Relaxed crystal structures

BiSc2SbO6 (R3), relaxed in r2SCAN:
{"group": "R3", "cell": {"a": 5.841, "c": 14.838}, "sites": [["Bi", "3a", 0, 0, 0], ["Sb", "3a", 0, 0, 0.5088], ["Sc", "3a", 0, 0, 0.2031], ["Sc", "3a", 0, 0, 0.709], ["O", "9b", 0.3076, 0.1806, 0.0991], ["O", "9b", 0.8178, 0.6972, 0.5968]]}

LaBi7Sc7SbO24 (R3), relaxed in r2SCAN:
{"group": "R3", "cell": {"a": 11.643, "c": 14.206}, "sites": [["Bi", "3a", 0, 0, 0], ["Bi", "9b", 0.5135, 0.0092, 0.005], ["La", "3a", 0, 0, 0.49], ["Bi", "9b", 0.5, -0.0147, 0.5068], ["Sb", "3a", 0, 0, 0.225], ["Sc", "9b", 0.4945, -0.0008, 0.2249], ["Sc", "3a", 0, 0, 0.7209], ["Sc", "9b", 0.4949, -0.0051, 0.7244], ["O", "9b", 0.8507, 0.8834, 0.125], ["O", "9b", 0.3434, 0.8749, 0.1184], ["O", "9b", 0.8451, 0.3898, 0.1216], ["O", "9b", 0.3461, 0.3849, 0.1204], ["O", "9b", 0.1221, 0.1593, 0.6237], ["O", "9b", 0.6202, 0.1238, 0.6163], ["O", "9b", 0.1322, 0.6615, 0.6215], ["O", "9b", 0.6101, 0.651, 0.6196]]}

LaBi7Sc8O24 (R3), relaxed in r2SCAN:
{"group": "R3", "cell": {"a": 11.501, "c": 14.386}, "sites": [["Bi", "3a", 0, 0, 0], ["Bi", "9b", 0.5077, 0.0061, 0.0002], ["La", "3a", 0, 0, 0.4835], ["Bi", "9b", 0.498, -0.0012, 0.5015], ["Sc", "3a", 0, 0, 0.2149], ["Sc", "9b", 0.4996, -0.0015, 0.2175], ["Sc", "3a", 0, 0, 0.7133], ["Sc", "9b", 0.4979, -0.0005, 0.7162], ["O", "9b", 0.8466, 0.8822, 0.1117], ["O", "9b", 0.3447, 0.8779, 0.1142], ["O", "9b", 0.8469, 0.3829, 0.1133], ["O", "9b", 0.3452, 0.3861, 0.1127], ["O", "9b", 0.1226, 0.1577, 0.6169], ["O", "9b", 0.6164, 0.1559, 0.6143], ["O", "9b", 0.1158, 0.6533, 0.6126], ["O", "9b", 0.6167, 0.654, 0.6122]]}

La3Bi5Sc7IrO24 (P1), relaxed in r2SCAN:
{"group": "P1", "cell": {"a": 8.067, "b": 8.084, "c": 8.054, "alpha": 89.9, "beta": 90.4, "gamma": 92.74}, "sites": [["La", "1a", 0.972, 0.018, 0.25], ["La", "1a", 0.4595, 0.5087, 0.2557], ["La", "1a", 0.0269, 0.4598, 0.7635], ["Bi", "1a", 0.9692, 0.5208, 0.2879], ["Bi", "1a", 0.4829, 0.021, 0.2437], ["Bi", "1a", 0.0238, 0.9789, 0.7653], ["Bi", "1a", 0.5237, 0.4837, 0.7573], ["Bi", "1a", 0.513, 0.9714, 0.7653], ["Ir", "1a", 0.2495, 0.2487, 0.0088], ["Sc", "1a", 0.7429, 0.2497, 0.0054], ["Sc", "1a", 0.2451, 0.7424, 0.0064], ["Sc", "1a", 0.7519, 0.7394, 0.0051], ["Sc", "1a", 0.2554, 0.2401, 0.5087], ["Sc", "1a", 0.7441, 0.2414, 0.5078], ["Sc", "1a", 0.2505, 0.7501, 0.5111], ["Sc", "1a", 0.749, 0.7509, 0.5042], ["O", "1a", 0.818, 0.2813, 0.2562], ["O", "1a", 0.3262, 0.782, 0.2564], ["O", "1a", 0.7193, 0.6754, 0.2537], ["O", "1a", 0.2195, 0.191, 0.2585], ["O", "1a", 0.1891, 0.7135, 0.7571], ["O", "1a", 0.6787, 0.2005, 0.7562], ["O", "1a", 0.2904, 0.3159, 0.763], ["O", "1a", 0.7896, 0.8236, 0.7533], ["O", "1a", 0.1968, 0.4935, 0.054], ["O", "1a", 0.6944, -0.0087, 0.0621], ["O", "1a", 0.196, 0.4936, 0.4626], ["O", "1a", 0.702, -0.007, 0.4367], ["O", "1a", 0.8244, 0.4961, 0.5377], ["O", "1a", 0.315, -0.0006, 0.5635], ["O", "1a", 0.7943, 0.495, 0.9424], ["O", "1a", 0.3178, 0.0046, 0.9676], ["O", "1a", -0.0055, 0.1918, 0.9555], ["O", "1a", 0.4965, 0.6843, 0.9528], ["O", "1a", -0.0008, 0.1882, 0.5653], ["O", "1a", 0.5007, 0.6815, 0.556], ["O", "1a", 0.0046, 0.7992, 0.4502], ["O", "1a", 0.5032, 0.307, 0.4645], ["O", "1a", 0.0025, 0.8116, 0.0421], ["O", "1a", 0.4978, 0.2953, 0.054]]}

Bi9Sc6Ga8IrO36 (P2), relaxed in r2SCAN:
{"group": "P2", "cell": {"a": 8.269, "b": 12.287, "c": 8.606, "beta": 90.15}, "sites": [["Bi", "1a", 0, 0, 0], ["Bi", "2e", 0.1941, 0.854, 0.6856], ["Bi", "2e", 0.1977, 0.3608, 0.6945], ["Bi", "2e", 0.3053, 0.3725, 0.1893], ["Bi", "2e", 0.3129, 0.8649, 0.1898], ["Sc", "1a", 0, 0.2467, 0], ["Sc", "1a", 0, 0.5085, 0], ["Sc", "1d", 0.5, 0.2357, 0.5], ["Sc", "1d", 0.5, 0.4925, 0.5], ["Sc", "1d", 0.5, 0.7312, 0.5], ["Sc", "1d", 0.5, 0.9926, 0.5], ["Ga", "2e", 0.142, 0.6177, 0.3443], ["Ga", "2e", 0.1473, 0.1215, 0.349], ["Ga", "2e", 0.3608, 0.6136, 0.8422], ["Ga", "2e", 0.3626, 0.1129, 0.8396], ["Ir", "1a", 0, 0.7328, 0], ["O", "1b", 0, 0.1431, 0.5], ["O", "1b", 0, 0.6443, 0.5], ["O", "1c", 0.5, 0.0881, 0], ["O", "1c", 0.5, 0.5988, 0], ["O", "2e", 0.1168, 0.4911, 0.2244], ["O", "2e", 0.1292, 0.7395, 0.2079], ["O", "2e", 0.1313, 0.9875, 0.2403], ["O", "2e", 0.1334, 0.2425, 0.2131], ["O", "2e", 0.1499, 0.134, 0.8972], ["O", "2e", 0.15, 0.6176, 0.9045], ["O", "2e", 0.1559, 0.374, 0.943], ["O", "2e", 0.1693, 0.8478, 0.9357], ["O", "2e", 0.3431, 0.3643, 0.4411], ["O", "2e", 0.3459, 0.8602, 0.4389], ["O", "2e", 0.3539, 0.6123, 0.4108], ["O", "2e", 0.3587, 0.114, 0.4141], ["O", "2e", 0.368, 0.9856, 0.7148], ["O", "2e", 0.3746, 0.4879, 0.7165], ["O", "2e", 0.3856, 0.7393, 0.7189], ["O", "2e", 0.3895, 0.243, 0.7248]]}

Bi11Sc12SbO36 (P1), relaxed in r2SCAN:
{"group": "P1", "cell": {"a": 15.117, "b": 5.836, "c": 10.064, "alpha": 89.95, "beta": 108, "gamma": 78.77}, "sites": [["Sb", "1a", 0.0919, 0.114, 0.6392], ["Bi", "1a", 0.4219, 0.4687, 0.6361], ["Bi", "1a", 0.7559, 0.8031, 0.633], ["Bi", "1a", 0.9083, 0.2281, 0.8647], ["Bi", "1a", 0.2443, 0.5662, 0.8703], ["Bi", "1a", 0.5749, 0.8946, 0.8654], ["Bi", "1a", 0.9082, 0.8646, 0.3637], ["Bi", "1a", 0.2423, 0.1966, 0.3661], ["Bi", "1a", 0.5763, 0.5292, 0.3664], ["Bi", "1a", 0.0895, 0.7741, 0.1338], ["Bi", "1a", 0.4237, 0.1064, 0.1354], ["Bi", "1a", 0.7571, 0.4394, 0.1344], ["Sc", "1a", 0.1668, 0.1703, 0.0002], ["Sc", "1a", 0.5012, 0.4974, 0.0005], ["Sc", "1a", 0.8336, 0.8304, -0.0011], ["Sc", "1a", 0.8346, 0.3324, 0.5], ["Sc", "1a", 0.1675, 0.666, 0.4984], ["Sc", "1a", 0.5, 0.0011, 0.5002], ["Sc", "1a", 0.0007, 0.2488, 0.2509], ["Sc", "1a", 0.3335, 0.5831, 0.25], ["Sc", "1a", 0.6665, 0.914, 0.25], ["Sc", "1a", -0.0011, 0.747, 0.7503], ["Sc", "1a", 0.3332, 0.0891, 0.7514], ["Sc", "1a", 0.6661, 0.4176, 0.7496], ["O", "1a", 0.054, 0.1553, 0.08], ["O", "1a", 0.387, 0.4889, 0.0808], ["O", "1a", 0.7218, 0.8212, 0.0829], ["O", "1a", 0.9426, 0.2088, 0.4112], ["O", "1a", 0.2794, 0.5451, 0.4165], ["O", "1a", 0.6124, 0.8756, 0.4178], ["O", "1a", 0.9468, 0.8441, 0.9167], ["O", "1a", 0.2788, 0.1827, 0.9165], ["O", "1a", 0.6134, 0.5104, 0.9187], ["O", "1a", 0.055, 0.8015, 0.5831], ["O", "1a", 0.3866, 0.1227, 0.5816], ["O", "1a", 0.7206, 0.4563, 0.5818], ["O", "1a", 0.1005, 0.9854, 0.8292], ["O", "1a", 0.4373, 0.3024, 0.8376], ["O", "1a", 0.7657, 0.6459, 0.834], ["O", "1a", 0.9016, 0.0779, 0.6652], ["O", "1a", 0.2454, 0.4304, 0.6682], ["O", "1a", 0.5688, 0.7481, 0.6656], ["O", "1a", 0.9053, 0.0087, 0.164], ["O", "1a", 0.2377, 0.3454, 0.1664], ["O", "1a", 0.5684, 0.6837, 0.1651], ["O", "1a", 0.1022, 0.9254, 0.3355], ["O", "1a", 0.4331, 0.2556, 0.3347], ["O", "1a", 0.7646, 0.5859, 0.3348], ["O", "1a", 0.1065, 0.4204, 0.3629], ["O", "1a", 0.4396, 0.7478, 0.3653], ["O", "1a", 0.7726, 0.0772, 0.3663], ["O", "1a", 0.8932, 0.514, 0.1307], ["O", "1a", 0.2261, 0.8487, 0.1291], ["O", "1a", 0.5599, 0.1846, 0.1348], ["O", "1a", 0.8929, 0.5883, 0.6333], ["O", "1a", 0.2212, 0.9367, 0.6355], ["O", "1a", 0.5593, 0.2555, 0.6332], ["O", "1a", 0.108, 0.4917, 0.875], ["O", "1a", 0.4386, 0.8103, 0.8641], ["O", "1a", 0.7732, 0.1467, 0.8665]]}

LaBi12Sc11O36 (P1), relaxed in r2SCAN:
{"group": "P1", "cell": {"a": 15.2, "b": 5.827, "c": 10.108, "alpha": 89.78, "beta": 107.96, "gamma": 79.59}, "sites": [["La", "1a", 0.0909, 0.1729, 0.6331], ["Bi", "1a", 0.4232, 0.4713, 0.6277], ["Bi", "1a", 0.7426, 0.819, 0.621], ["Bi", "1a", 0.9064, 0.2553, 0.883], ["Bi", "1a", 0.2512, 0.5429, 0.8625], ["Bi", "1a", 0.5778, 0.8972, 0.8659], ["Bi", "1a", 0.908, 0.8614, 0.3728], ["Bi", "1a", 0.241, 0.1926, 0.3653], ["Bi", "1a", 0.5741, 0.5271, 0.3589], ["Bi", "1a", 0.0913, 0.7797, 0.1376], ["Bi", "1a", 0.4255, 0.1013, 0.134], ["Bi", "1a", 0.757, 0.4287, 0.1263], ["Sc", "1a", 0.174, 0.1476, 0.004], ["Sc", "1a", 0.498, 0.5045, -0.0035], ["Sc", "1a", 0.8298, 0.8448, 0.0029], ["Sc", "1a", 0.8277, 0.3452, 0.4946], ["Sc", "1a", 0.1661, 0.6654, 0.5028], ["Sc", "1a", 0.499, -0.0001, 0.4982], ["Sc", "1a", -0.0036, 0.2499, 0.2524], ["Sc", "1a", 0.3345, 0.5749, 0.2508], ["Sc", "1a", 0.6655, 0.9131, 0.2435], ["Bi", "1a", -0.0011, 0.7468, 0.7564], ["Sc", "1a", 0.3339, 0.0715, 0.7463], ["Sc", "1a", 0.6661, 0.4225, 0.7484], ["O", "1a", 0.0612, 0.1607, 0.0943], ["O", "1a", 0.3886, 0.487, 0.0834], ["O", "1a", 0.7164, 0.8243, 0.0762], ["O", "1a", 0.947, 0.2145, 0.4272], ["O", "1a", 0.2778, 0.5361, 0.4179], ["O", "1a", 0.6124, 0.8755, 0.4144], ["O", "1a", 0.9456, 0.881, 0.9448], ["O", "1a", 0.287, 0.1595, 0.9209], ["O", "1a", 0.6095, 0.5165, 0.9127], ["O", "1a", 0.0522, 0.7718, 0.576], ["O", "1a", 0.3883, 0.1228, 0.5807], ["O", "1a", 0.7166, 0.4624, 0.5791], ["O", "1a", 0.1116, 0.9445, 0.8476], ["O", "1a", 0.4198, 0.3385, 0.8269], ["O", "1a", 0.7715, 0.6459, 0.8342], ["O", "1a", 0.9152, 0.1436, 0.6817], ["O", "1a", 0.2257, 0.3888, 0.6602], ["O", "1a", 0.575, 0.7561, 0.6656], ["O", "1a", 0.8898, 0.0491, 0.1683], ["O", "1a", 0.2394, 0.3428, 0.1671], ["O", "1a", 0.5593, 0.6998, 0.16], ["O", "1a", 0.0893, 0.9088, 0.3348], ["O", "1a", 0.4356, 0.2524, 0.3359], ["O", "1a", 0.7524, 0.5724, 0.3185], ["O", "1a", 0.1068, 0.3897, 0.381], ["O", "1a", 0.4417, 0.7393, 0.3705], ["O", "1a", 0.7712, 0.0738, 0.3699], ["O", "1a", 0.8929, 0.5295, 0.1376], ["O", "1a", 0.231, 0.8502, 0.1465], ["O", "1a", 0.56, 0.1882, 0.1273], ["O", "1a", 0.8673, 0.652, 0.5725], ["O", "1a", 0.2319, 0.9001, 0.6333], ["O", "1a", 0.5593, 0.2593, 0.6323], ["O", "1a", 0.1178, 0.4292, 0.8543], ["O", "1a", 0.4423, 0.8196, 0.865], ["O", "1a", 0.7713, 0.1582, 0.868]]}

AcBi12Sc11O36 (P1), relaxed in r2SCAN:
{"group": "P1", "cell": {"a": 15.228, "b": 5.835, "c": 10.122, "alpha": 89.73, "beta": 107.85, "gamma": 79.48}, "sites": [["Ac", "1a", 0.0883, 0.1895, 0.6297], ["Bi", "1a", 0.4235, 0.47, 0.6296], ["Bi", "1a", 0.7437, 0.8154, 0.6197], ["Bi", "1a", 0.9052, 0.255, 0.8812], ["Bi", "1a", 0.2521, 0.5451, 0.8655], ["Bi", "1a", 0.5771, 0.8969, 0.8654], ["Bi", "1a", 0.908, 0.8614, 0.3706], ["Bi", "1a", 0.2413, 0.1931, 0.3668], ["Bi", "1a", 0.5735, 0.5279, 0.3577], ["Bi", "1a", 0.0912, 0.7819, 0.1376], ["Bi", "1a", 0.4257, 0.1024, 0.1355], ["Bi", "1a", 0.7564, 0.4295, 0.1251], ["Bi", "1a", 0.9991, 0.7496, 0.7576], ["Sc", "1a", 0.1748, 0.1481, 0.0057], ["Sc", "1a", 0.4986, 0.5031, 0.9969], ["Sc", "1a", 0.8298, 0.8437, 0.002], ["Sc", "1a", 0.825, 0.3424, 0.4924], ["Sc", "1a", 0.168, 0.6701, 0.5032], ["Sc", "1a", 0.4994, 0.9999, 0.4985], ["Sc", "1a", 0.996, 0.2506, 0.25], ["Sc", "1a", 0.3346, 0.5753, 0.2516], ["Sc", "1a", 0.6649, 0.9119, 0.2434], ["Sc", "1a", 0.3349, 0.0721, 0.7465], ["Sc", "1a", 0.6657, 0.4223, 0.7482], ["O", "1a", 0.0613, 0.1617, 0.0946], ["O", "1a", 0.3884, 0.4872, 0.0828], ["O", "1a", 0.7173, 0.8227, 0.0773], ["O", "1a", 0.9425, 0.215, 0.4208], ["O", "1a", 0.2774, 0.5367, 0.4163], ["O", "1a", 0.6122, 0.8748, 0.4147], ["O", "1a", 0.9453, 0.8809, 0.9438], ["O", "1a", 0.2865, 0.1608, 0.9193], ["O", "1a", 0.6109, 0.5159, 0.9148], ["O", "1a", 0.0533, 0.7649, 0.5765], ["O", "1a", 0.3883, 0.1238, 0.5797], ["O", "1a", 0.7156, 0.4609, 0.579], ["O", "1a", 0.1097, 0.9477, 0.851], ["O", "1a", 0.4244, 0.3303, 0.8289], ["O", "1a", 0.7715, 0.645, 0.8333], ["O", "1a", 0.9129, 0.1397, 0.6797], ["O", "1a", 0.2305, 0.3966, 0.662], ["O", "1a", 0.5738, 0.7549, 0.6663], ["O", "1a", 0.8913, 0.0439, 0.1668], ["O", "1a", 0.2417, 0.3386, 0.1686], ["O", "1a", 0.5576, 0.7025, 0.1591], ["O", "1a", 0.0896, 0.9113, 0.3353], ["O", "1a", 0.4373, 0.2541, 0.3365], ["O", "1a", 0.7489, 0.5684, 0.3175], ["O", "1a", 0.1064, 0.3903, 0.3819], ["O", "1a", 0.4412, 0.7418, 0.3696], ["O", "1a", 0.7709, 0.0675, 0.37], ["O", "1a", 0.8925, 0.5276, 0.1355], ["O", "1a", 0.2309, 0.8487, 0.1465], ["O", "1a", 0.5602, 0.1892, 0.1291], ["O", "1a", 0.8675, 0.6437, 0.5724], ["O", "1a", 0.2337, 0.9043, 0.6307], ["O", "1a", 0.5593, 0.2582, 0.6339], ["O", "1a", 0.1198, 0.4372, 0.8613], ["O", "1a", 0.4424, 0.8155, 0.863], ["O", "1a", 0.7712, 0.1583, 0.868]]}

AcBi12Sc11O36 (P1), relaxed in r2SCAN:
{"group": "P1", "cell": {"a": 5.757, "b": 5.828, "c": 30.492, "alpha": 89.91, "beta": 105.47, "gamma": 59.7}, "sites": [["Ac", "1a", 0.2461, 0.1272, 0.2015], ["Bi", "1a", 0.2821, 0.041, 0.5476], ["Bi", "1a", 0.2627, 0.0498, 0.8767], ["Bi", "1a", 0.7758, 0.3084, 0.2978], ["Bi", "1a", 0.7353, 0.3148, 0.6234], ["Bi", "1a", 0.7157, 0.3214, 0.9522], ["Bi", "1a", 0.724, 0.9452, 0.1192], ["Bi", "1a", 0.7368, 0.9431, 0.4611], ["Bi", "1a", 0.7237, 0.9575, 0.7881], ["Bi", "1a", 0.2621, 0.6752, 0.0381], ["Bi", "1a", 0.2909, 0.6656, 0.3824], ["Bi", "1a", 0.2722, 0.6835, 0.7119], ["Bi", "1a", 1.0156, 0.7511, 0.2505], ["Sc", "1a", 0.4849, 0.009, -0.0027], ["Sc", "1a", 0.5209, -0.0093, 0.3381], ["Sc", "1a", 0.504, -0.001, 0.6679], ["Sc", "1a", 0.4786, 0.5197, 0.1614], ["Sc", "1a", 0.5142, 0.4956, 0.5031], ["Sc", "1a", 0.4932, 0.5042, 0.832], ["Sc", "1a", -0.0218, 0.2465, 0.0773], ["Sc", "1a", 0.0165, 0.2333, 0.4217], ["Sc", "1a", -0.0017, 0.2504, 0.75], ["Sc", "1a", 0.0098, 0.7471, 0.5858], ["Sc", "1a", -0.0117, 0.7559, 0.914], ["O", "1a", 0.1458, 0.1053, 0.0234], ["O", "1a", 0.1793, 0.0925, 0.3652], ["O", "1a", 0.1639, 0.102, 0.6946], ["O", "1a", 0.8139, 0.2686, 0.1344], ["O", "1a", 0.8531, 0.2553, 0.4766], ["O", "1a", 0.8329, 0.2674, 0.8052], ["O", "1a", 0.8622, 0.9045, 0.3137], ["O", "1a", 0.8428, 0.8967, 0.6407], ["O", "1a", 0.8209, 0.9047, 0.9693], ["O", "1a", 0.1464, 0.7413, 0.1867], ["O", "1a", 0.1779, 0.729, 0.5306], ["O", "1a", 0.1541, 0.7399, 0.8591], ["O", "1a", 0.2836, 0.9296, 0.2779], ["O", "1a", 0.3016, 0.881, 0.6135], ["O", "1a", 0.2803, 0.8893, 0.9426], ["O", "1a", 0.6771, 0.2061, 0.224], ["O", "1a", 0.7186, 0.1732, 0.5575], ["O", "1a", 0.6965, 0.1824, 0.8863], ["O", "1a", 0.6609, 0.1512, 0.05], ["O", "1a", 0.7391, 0.0807, 0.3961], ["O", "1a", 0.7067, 0.116, 0.7222], ["O", "1a", 0.2391, 0.8159, 0.1031], ["O", "1a", 0.3305, 0.814, 0.4489], ["O", "1a", 0.292, 0.8247, 0.7777], ["O", "1a", 0.3073, 0.2764, 0.1246], ["O", "1a", 0.3299, 0.3045, 0.4588], ["O", "1a", 0.3164, 0.3085, 0.788], ["O", "1a", 0.6697, 0.6338, 0.0414], ["O", "1a", 0.6947, 0.6029, 0.3788], ["O", "1a", 0.68, 0.6259, 0.7117], ["O", "1a", 0.6529, 0.7237, 0.1911], ["O", "1a", 0.6914, 0.6908, 0.5475], ["O", "1a", 0.6692, 0.7, 0.8761], ["O", "1a", 0.3913, 0.3713, 0.3063], ["O", "1a", 0.3278, 0.3717, 0.6238], ["O", "1a", 0.3054, 0.3801, 0.9518]]}

AcBi12Sc11O36 (P1), relaxed in r2SCAN:
{"group": "P1", "cell": {"a": 15.226, "b": 5.838, "c": 11.772, "alpha": 90.14, "beta": 55.41, "gamma": 79.45}, "sites": [["Ac", "1a", 0.6698, 0.4013, 0.6255], ["Bi", "1a", 0.0035, 0.6809, 0.6322], ["Bi", "1a", 0.3331, 0.0186, 0.6171], ["Bi", "1a", 0.3168, 0.5501, 0.8826], ["Bi", "1a", 0.6766, 0.838, 0.8621], ["Bi", "1a", 0.0014, 0.1827, 0.8654], ["Bi", "1a", 0.6629, 0.9771, 0.3711], ["Bi", "1a", 0.9959, 0.3227, 0.3672], ["Bi", "1a", 0.3377, 0.6509, 0.3539], ["Bi", "1a", 0.3347, 0.1603, 0.1379], ["Bi", "1a", 0.6747, 0.4698, 0.1236], ["Bi", "1a", -0.0012, 0.8188, 0.1355], ["Bi", "1a", 0.494, 0.0063, 0.7556], ["Sc", "1a", 0.5024, 0.4925, 0.0013], ["Sc", "1a", 0.8345, 0.8351, 1.0017], ["Sc", "1a", 0.162, 0.1766, 0], ["Sc", "1a", 0.4968, 0.501, 0.4915], ["Sc", "1a", 0.8344, 0.8424, 0.5028], ["Sc", "1a", 0.1647, 0.1651, 0.4995], ["Sc", "1a", 0.8328, 0.3277, 0.2458], ["Sc", "1a", 0.1641, 0.6709, 0.2515], ["Sc", "1a", 0.503, 0.9922, 0.2455], ["Sc", "1a", 0.8367, 0.323, 0.7485], ["Sc", "1a", 0.1665, 0.6712, 0.7487], ["O", "1a", 0.3315, 0.5298, 0.088], ["O", "1a", 0.6677, 0.8459, 0.0846], ["O", "1a", 0.9974, 0.1835, 0.0819], ["O", "1a", 0.6649, 0.3499, 0.4137], ["O", "1a", 0.9991, 0.682, 0.4212], ["O", "1a", 0.3339, 0.0161, 0.4162], ["O", "1a", 0.316, 0.1957, 0.9405], ["O", "1a", 0.6712, 0.4736, 0.9235], ["O", "1a", 0.0019, 0.8203, 0.9152], ["O", "1a", 0.6707, 0.9601, 0.5712], ["O", "1a", -0.0004, 0.3182, 0.5849], ["O", "1a", 0.3297, 0.6526, 0.58], ["O", "1a", 0.5444, 0.2298, 0.8494], ["O", "1a", 0.8694, 0.6117, 0.8319], ["O", "1a", 0.2131, 0.9299, 0.8317], ["O", "1a", 0.4619, 0.3665, 0.6789], ["O", "1a", 0.7892, 0.6173, 0.662], ["O", "1a", 0.1266, 0.9724, 0.6649], ["O", "1a", 0.1123, 0.4252, 0.1701], ["O", "1a", 0.4526, 0.7656, 0.1566], ["O", "1a", 0.795, 0.07, 0.164], ["O", "1a", 0.8759, 0.0317, 0.336], ["O", "1a", 0.2046, 0.365, 0.3343], ["O", "1a", 0.5304, 0.665, 0.3179], ["O", "1a", 0.8526, 0.5234, 0.3801], ["O", "1a", 0.1944, 0.8698, 0.3662], ["O", "1a", 0.5241, 0.1812, 0.3746], ["O", "1a", 0.1363, 0.8989, 0.132], ["O", "1a", 0.4657, 0.2511, 0.1493], ["O", "1a", 0.8086, 0.5602, 0.129], ["O", "1a", 0.4889, 0.8278, 0.57], ["O", "1a", 0.8093, 0.1144, 0.6376], ["O", "1a", 0.1373, 0.4662, 0.6335], ["O", "1a", 0.5507, 0.7209, 0.8512], ["O", "1a", 0.8638, 0.1105, 0.87], ["O", "1a", 0.1896, 0.4529, 0.872]]}

AcBi12Sc11O36 (P1), relaxed in r2SCAN:
{"group": "P1", "cell": {"a": 9.963, "b": 10.037, "c": 10.142, "alpha": 98.94, "beta": 108, "gamma": 60.44}, "sites": [["Ac", "1a", 0.0448, 0.1668, 0.6279], ["Bi", "1a", 0.41, 0.4581, 0.6314], ["Bi", "1a", 0.7223, 0.7914, 0.6254], ["Bi", "1a", 0.7994, 0.1301, 0.8758], ["Bi", "1a", 0.14, 0.4517, 0.8699], ["Bi", "1a", 0.4802, 0.7978, 0.8757], ["Bi", "1a", 0.9262, 0.8758, 0.3712], ["Bi", "1a", 0.2571, 0.2116, 0.3659], ["Bi", "1a", 0.5899, 0.5402, 0.3684], ["Bi", "1a", 0.2031, 0.8743, 0.1355], ["Bi", "1a", 0.5313, 0.2104, 0.1352], ["Bi", "1a", 0.8678, 0.5402, 0.1269], ["Bi", "1a", 0.0909, 0.826, 0.7507], ["Sc", "1a", 0.1694, 0.161, 0.0025], ["Sc", "1a", 0.5043, 0.5014, 0.0054], ["Sc", "1a", 0.83, 0.8377, 0.0031], ["Sc", "1a", 0.6619, 0.1638, 0.499], ["Sc", "1a", 0.9909, 0.5052, 0.4924], ["Sc", "1a", 0.3297, 0.8391, 0.5053], ["Sc", "1a", 0.9174, 0.1597, 0.2487], ["Sc", "1a", 0.2491, 0.4994, 0.2497], ["Sc", "1a", 0.5863, 0.8257, 0.2526], ["Sc", "1a", 0.416, 0.1682, 0.7474], ["Sc", "1a", 0.7437, 0.5087, 0.7543], ["O", "1a", 0.0218, 0.125, 0.0869], ["O", "1a", 0.3545, 0.4527, 0.0828], ["O", "1a", 0.6874, 0.7867, 0.0858], ["O", "1a", 0.8502, 0.1253, 0.4181], ["O", "1a", 0.1849, 0.4554, 0.4142], ["O", "1a", 0.5303, 0.7827, 0.4241], ["O", "1a", 0.9692, 0.8931, 0.9326], ["O", "1a", 0.309, 0.2121, 0.9137], ["O", "1a", 0.6551, 0.545, 0.9261], ["O", "1a", 0.1367, 0.8796, 0.568], ["O", "1a", 0.4712, 0.2174, 0.5815], ["O", "1a", 0.8075, 0.539, 0.5852], ["O", "1a", 0.1446, 0.0172, 0.8418], ["O", "1a", 0.4579, 0.3681, 0.831], ["O", "1a", 0.8014, 0.6903, 0.8367], ["O", "1a", 0.8409, 0.0386, 0.6742], ["O", "1a", 0.1652, 0.36, 0.665], ["O", "1a", 0.5042, 0.6888, 0.6717], ["O", "1a", 0.8526, 0.9845, 0.1694], ["O", "1a", 0.1934, 0.3134, 0.1644], ["O", "1a", 0.5199, 0.6475, 0.174], ["O", "1a", 0.1584, 0.9749, 0.3325], ["O", "1a", 0.4889, 0.3091, 0.334], ["O", "1a", 0.8159, 0.6291, 0.3219], ["O", "1a", 0.0109, 0.2953, 0.3827], ["O", "1a", 0.3406, 0.6393, 0.3701], ["O", "1a", 0.673, 0.9694, 0.3764], ["O", "1a", 0.6858, 0.3082, 0.1348], ["O", "1a", 0.0186, 0.6457, 0.1326], ["O", "1a", 0.3555, 0.976, 0.138], ["O", "1a", 0.9481, 0.7112, 0.583], ["O", "1a", 0.3345, 0.0271, 0.6269], ["O", "1a", 0.6607, 0.3599, 0.632], ["O", "1a", 0.3422, 0.7013, 0.9023], ["O", "1a", 0.6426, 0.0339, 0.8732], ["O", "1a", 0.9818, 0.3502, 0.856]]}
